Relaxed crystal structures

WGe (P4/nmm), relaxed in r2SCAN:
{"group": "P4/nmm", "origin": 2, "cell": {"a": 3.252, "c": 5.754}, "sites": [["W", "2c", 0.25, 0.25, 0.142], ["Ge", "2c", 0.25, 0.25, 0.6369]]}

WRe (Cmme), relaxed in r2SCAN:
{"group": "Cmme", "cell": {"a": 3.13, "b": 4.43, "c": 8.858}, "sites": [["W", "4g", 0, 0.25, 0.1271], ["Re", "4g", 0, 0.25, 0.6239]]}

WB (Pnma), relaxed in r2SCAN:
{"group": "Pnma", "cell": {"a": 6.008, "b": 3.072, "c": 4.5}, "sites": [["W", "4c", 0.1795, 0.25, 0.1098], ["B", "4c", 0.0335, 0.25, 0.6021]]}

WAs (Pnma), relaxed in r2SCAN:
{"group": "Pnma", "cell": {"a": 6.112, "b": 3.397, "c": 6.291}, "sites": [["W", "4c", 0.017, 0.25, 0.1778], ["As", "4c", 0.1866, 0.25, 0.5702]]}

WRe (P42/mmc), relaxed in r2SCAN:
{"group": "P4_2/mmc", "cell": {"a": 4.971, "c": 5}, "sites": [["Re", "2c", 0, 0.5, 0], ["Re", "2e", 0, 0, 0.25], ["W", "4k", 0.251, 0.5, 0.5]]}

WRe (Amm2), relaxed in r2SCAN:
{"group": "Amm2", "cell": {"a": 5.01, "b": 13.586, "c": 13.646}, "sites": [["Re", "2a", 0, 0, 0.0009], ["Re", "2b", 0.5, 0, 0.5], ["Re", "2a", 0, 0, 0.3994], ["W", "2a", 0, 0, 0.6006], ["W", "4e", 0.5, 0.3974, 0.5004], ["W", "4d", 0, 0.1654, 0.2992], ["W", "4d", 0, 0.1662, 0.7018], ["Re", "4e", 0.5, 0.2983, 0.6662], ["Re", "4e", 0.5, 0.2988, 0.3342], ["Re", "4d", 0, 0.3372, 0.4036], ["Re", "4d", 0, 0.3368, 0.5972], ["Re", "4e", 0.5, 0.4019, 0.837], ["Re", "4e", 0.5, 0.4019, 0.1634], ["W", "4c", 0.2503, 0, 0.1844], ["W", "4c", 0.2502, 0, 0.8164], ["W", "8f", 0.2498, 0.1833, 0.5002]]}

WRe (P21/m), no spin, relaxed in r2SCAN:
{"group": "P2_1/m", "cell": {"a": 2.747, "b": 4.449, "c": 15.104, "beta": 86.95}, "sites": [["Re", "2e", 0.2459, 0.25, 0.0314], ["Re", "2e", 0.1756, 0.75, 0.1248], ["Re", "2e", 0.727, 0.25, 0.1949], ["W", "2e", 0.3973, 0.75, 0.2878], ["W", "2e", 1.037, 0.25, 0.3704], ["W", "2e", 0.6803, 0.75, 0.4573]]}

WPt (Pmma), relaxed in OFR2:
{"group": "Pmma", "cell": {"a": 4.47, "b": 2.734, "c": 4.939}, "sites": [["Pt", "2f", 0.25, 0.5, 0.8368], ["W", "2e", 0.25, 0, 0.3368]]}

WPt (Pmmn), relaxed in r2SCAN:
{"group": "Pmmn", "origin": 2, "cell": {"a": 2.738, "b": 3.956, "c": 5.709}, "sites": [["W", "2a", 0.25, 0.25, 0.1367], ["Pt", "2a", 0.25, 0.25, 0.6318]]}

WRe (P21/m), relaxed in r2SCAN:
{"group": "P2_1/m", "cell": {"a": 2.749, "b": 4.45, "c": 25.081, "beta": 90.21}, "sites": [["Re", "2e", 0.7511, 0.25, 0.0168], ["Re", "2e", 0.7526, 0.75, 0.0783], ["Re", "2e", 0.2595, 0.25, 0.1136], ["Re", "2e", 0.2146, 0.75, 0.1713], ["Re", "2e", 0.7946, 0.25, 0.2132], ["W", "2e", 0.4936, 0.75, 0.2691], ["W", "2e", 0.1589, 0.25, 0.3186], ["W", "2e", 0.8288, 0.75, 0.371], ["W", "2e", 0.4961, 0.25, 0.4223], ["W", "2e", 0.1645, 0.75, 0.4741]]}
